Relaxed point defects in FeRu2Al3 (Cmmm)

Each is one defect in a periodic cell, named by the atoms that it adds and removes. Nearby atoms may have rearranged, and its site needn't be the most stable one. Unless it was free, the lattice is the bulk crystal's, which may come from another functional.

One Fe vacancy (Al48Fe15Ru32, net moment 2.5 μB), relaxed in r2SCAN:
95
Lattice="-8.1613 0 6.1241 -16.3226 0 0 0 -12.6603 0" pbc="T T T"
Ru -14.237 -10.623 0
Ru -10.201 -10.642 0
Ru -6.121 -10.642 0
Ru -2.086 -10.623 0
Ru 0 -8.351 0
Ru -12.229 -8.339 0
Ru -8.161 -8.341 0
Ru -4.093 -8.339 0
Fe -14.279 -6.33 0
Fe -10.198 -6.33 0
Fe -6.125 -6.33 0
Fe -2.044 -6.33 0
Ru -12.229 -4.321 0
Ru -8.161 -4.319 0
Ru -4.093 -4.321 0
Ru 0 -4.309 0
Ru -14.237 -2.037 0
Ru -10.201 -2.018 0
Ru -6.121 -2.018 0
Ru -2.086 -2.037 0
Fe -12.274 0 0
Fe -8.161 0 0
Fe -4.048 0 0
Al -16.323 -10.472 1.482
Al -12.228 -10.449 1.546
Al -8.161 -10.434 1.528
Al -4.094 -10.449 1.546
Al -18.363 -8.544 1.533
Al -14.282 -8.544 1.533
Al -10.198 -8.548 1.539
Al -6.125 -8.548 1.539
Al -16.323 -6.33 1.528
Al -12.239 -6.33 1.531
Al -8.161 -6.33 1.538
Al -4.084 -6.33 1.531
Al -18.363 -4.116 1.533
Al -14.282 -4.116 1.533
Al -10.198 -4.112 1.539
Al -6.125 -4.112 1.539
Al -16.323 -2.188 1.482
Al -12.228 -2.211 1.546
Al -8.161 -2.226 1.528
Al -4.094 -2.211 1.546
Al -14.336 0 1.485
Al -10.227 0 1.522
Al -6.096 0 1.522
Al -1.986 0 1.485
Ru -18.345 -10.661 3.046
Ru -14.301 -10.661 3.046
Ru -18.345 -1.999 3.046
Ru -14.301 -1.999 3.046
Fe -8.161 0 3.01
Ru -10.183 -10.661 3.078
Ru -6.139 -10.661 3.078
Ru -16.323 -8.348 3.055
Ru -12.242 -8.347 3.062
Ru -8.161 -8.348 3.069
Ru -4.081 -8.347 3.062
Fe -18.362 -6.33 3.058
Fe -14.283 -6.33 3.058
Fe -10.201 -6.33 3.066
Fe -6.122 -6.33 3.066
Ru -16.323 -4.312 3.055
Ru -12.242 -4.313 3.062
Ru -8.161 -4.312 3.069
Ru -4.081 -4.313 3.062
Ru -10.183 -1.999 3.078
Ru -6.139 -1.999 3.078
Fe -16.323 0 3.114
Fe -12.242 0 3.062
Fe -4.081 0 3.062
Al -8.161 -10.472 4.642
Al -20.389 -10.449 4.578
Al -16.323 -10.434 4.596
Al -12.256 -10.449 4.578
Al -18.359 -8.548 4.585
Al -14.286 -8.548 4.585
Al -10.202 -8.544 4.591
Al -6.121 -8.544 4.591
Al -20.4 -6.33 4.593
Al -16.323 -6.33 4.586
Al -12.245 -6.33 4.593
Al -8.161 -6.33 4.596
Al -18.359 -4.112 4.585
Al -14.286 -4.112 4.585
Al -10.202 -4.116 4.591
Al -6.121 -4.116 4.591
Al -20.389 -2.211 4.578
Al -16.323 -2.226 4.596
Al -12.256 -2.211 4.578
Al -8.161 -2.188 4.642
Al -22.498 0 4.639
Al -18.388 0 4.603
Al -14.257 0 4.603
Al -10.148 0 4.639

One Ru vacancy (Al48Fe16Ru31, net moment 0.5 μB), relaxed in r2SCAN:
95
Lattice="-8.1613 0 6.1241 -16.3226 0 0 0 -12.6603 0" pbc="T T T"
Fe 0 -12.643 0
Ru -14.273 -10.668 0
Ru -2.05 -10.668 0
Ru -10.211 -10.631 0
Ru -6.111 -10.631 0
Ru -12.282 -8.308 0
Ru -8.161 -8.337 0
Ru -4.041 -8.308 0
Fe -14.149 -6.262 0
Fe -10.162 -6.328 0
Fe -6.161 -6.328 0
Fe -2.173 -6.262 0
Ru 0 -4.386 0
Ru -12.212 -4.333 0
Ru -8.161 -4.32 0
Ru -4.111 -4.333 0
Ru -14.277 -2.021 0
Ru -10.188 -2.015 0
Ru -6.135 -2.015 0
Ru -2.045 -2.021 0
Fe -12.226 -0.001 0
Fe -8.161 -0.004 0
Fe -4.097 -0.001 0
Al -16.323 -6.441 1.423
Al -10.195 -12.652 1.537
Al -6.127 -12.652 1.537
Al -16.323 -10.41 1.502
Al -12.239 -10.432 1.538
Al -8.161 -10.442 1.525
Al -4.084 -10.432 1.538
Al -14.315 -8.54 1.496
Al -10.208 -8.526 1.534
Al -6.114 -8.526 1.534
Al -2.008 -8.54 1.496
Al -8.161 -6.329 1.546
Al -14.272 -4.103 1.528
Al -2.051 -4.103 1.528
Al -16.323 -2.225 1.522
Al -12.233 -2.215 1.528
Al -8.161 -2.228 1.547
Al -4.09 -2.215 1.528
Al -18.363 -0.008 1.539
Al -14.282 -0.008 1.539
Al -12.116 -6.331 1.59
Al -4.206 -6.331 1.59
Al -10.187 -4.131 1.552
Al -6.135 -4.131 1.552
Fe -18.309 -6.343 2.943
Fe -14.337 -6.343 2.943
Ru -16.323 -4.341 3.032
Fe -16.323 -12.654 3.055
Fe -12.242 -12.656 3.062
Fe -8.161 -12.654 3.069
Fe -4.081 -12.656 3.062
Ru -18.353 -10.633 3.05
Ru -14.292 -10.633 3.05
Ru -10.192 -10.633 3.074
Ru -6.131 -10.633 3.074
Ru -12.242 -8.354 3.062
Ru -4.081 -8.354 3.062
Ru -16.323 -8.344 3.057
Ru -8.161 -8.344 3.067
Ru -12.242 -4.306 3.062
Ru -8.161 -4.341 3.092
Ru -4.081 -4.306 3.062
Ru -18.362 -2.018 3.06
Ru -14.283 -2.018 3.06
Ru -10.201 -2.018 3.064
Ru -6.122 -2.018 3.064
Fe -10.147 -6.343 3.181
Fe -6.175 -6.343 3.181
Al -20.277 -6.331 4.534
Al -12.368 -6.331 4.534
Al -18.357 -12.652 4.588
Al -14.289 -12.652 4.588
Al -20.4 -10.432 4.586
Al -16.323 -10.442 4.599
Al -12.245 -10.432 4.586
Al -8.161 -10.41 4.622
Al -22.476 -8.54 4.628
Al -18.37 -8.526 4.59
Al -14.276 -8.526 4.59
Al -10.169 -8.54 4.628
Al -16.323 -6.329 4.579
Al -22.433 -4.103 4.596
Al -18.349 -4.131 4.572
Al -14.296 -4.131 4.572
Al -10.212 -4.103 4.596
Al -20.394 -2.215 4.596
Al -16.323 -2.228 4.578
Al -12.251 -2.215 4.596
Al -8.161 -2.225 4.602
Al -10.202 -0.008 4.585
Al -6.121 -0.008 4.585
Al -8.161 -6.441 4.701

One Al vacancy (Al47Fe16Ru32, net moment 2.1 μB), relaxed in r2SCAN:
95
Lattice="-8.1613 0 6.1241 -16.3226 0 0 0 -12.6603 0" pbc="T T T"
Ru -14.282 -10.717 0.002
Ru -10.191 -10.655 0
Ru -2.051 -10.655 0
Ru -6.121 -10.635 0.008
Ru -12.24 -8.347 0.001
Ru -0.002 -8.347 0.001
Fe -14.282 -6.33 0.002
Fe -10.2 -6.33 0
Fe -2.042 -6.33 0
Ru -12.24 -4.313 0.001
Ru -0.002 -4.313 0.001
Ru -10.191 -2.005 0
Ru -6.121 -2.025 0.008
Ru -2.051 -2.005 0
Ru -14.282 -1.943 0.002
Fe -8.177 0 0.012
Fe -4.065 0 0.012
Fe -16.111 0 0.175
Fe -12.453 0 0.175
Al -16.329 -10.416 1.531
Al -12.235 -10.416 1.531
Al -8.156 -10.44 1.531
Al -4.086 -10.44 1.531
Al -14.282 -8.573 1.531
Al -10.194 -8.546 1.531
Al -6.121 -8.532 1.531
Al -2.048 -8.546 1.531
Al -16.323 -6.33 1.531
Al -12.241 -6.33 1.531
Al -8.153 -6.33 1.531
Al -4.089 -6.33 1.531
Al -14.282 -4.087 1.531
Al -10.194 -4.115 1.531
Al -6.121 -4.128 1.531
Al -2.048 -4.115 1.531
Al -16.329 -2.245 1.531
Al -12.235 -2.245 1.531
Al -8.156 -2.22 1.531
Al -4.086 -2.22 1.531
Al -10.188 0 1.531
Al -6.121 0 1.531
Al -2.054 0 1.531
Fe -16.111 0 2.887
Fe -12.453 0 2.887
Ru -18.373 -10.655 3.062
Ru -14.282 -10.717 3.06
Ru -10.191 -10.655 3.062
Ru -6.121 -10.635 3.054
Ru -20.407 -8.346 3.068
Ru -16.325 -8.347 3.062
Ru -12.24 -8.347 3.062
Ru -8.158 -8.346 3.068
Fe -18.364 -6.33 3.062
Fe -14.282 -6.33 3.06
Fe -10.2 -6.33 3.062
Fe -6.121 -6.33 3.08
Ru -20.407 -4.314 3.068
Ru -16.325 -4.313 3.062
Ru -12.24 -4.313 3.062
Ru -8.158 -4.314 3.068
Ru -18.373 -2.005 3.062
Ru -10.191 -2.005 3.062
Ru -6.121 -2.025 3.054
Ru -14.282 -1.943 3.06
Fe -8.177 0 3.05
Fe -4.065 0 3.05
Al -6.121 0 4.506
Al -20.405 -10.47 4.605
Al -16.321 -10.47 4.581
Al -12.243 -10.47 4.581
Al -8.16 -10.47 4.605
Al -22.444 -8.582 4.619
Al -18.363 -8.556 4.593
Al -14.282 -8.582 4.567
Al -10.202 -8.556 4.593
Al -20.402 -6.33 4.595
Al -16.324 -6.33 4.591
Al -12.241 -6.33 4.591
Al -8.163 -6.33 4.595
Al -22.444 -4.078 4.619
Al -18.363 -4.105 4.593
Al -14.282 -4.078 4.567
Al -10.202 -4.105 4.593
Al -20.405 -2.191 4.605
Al -16.321 -2.191 4.581
Al -12.243 -2.191 4.581
Al -8.16 -2.191 4.605
Al -18.363 0 4.593
Al -10.202 0 4.593
Al -14.282 0 4.681
Ru -16.319 -8.346 6.118
Ru -12.245 -8.346 6.118
Fe -14.282 -6.33 6.106
Ru -16.319 -4.314 6.118
Ru -12.245 -4.314 6.118
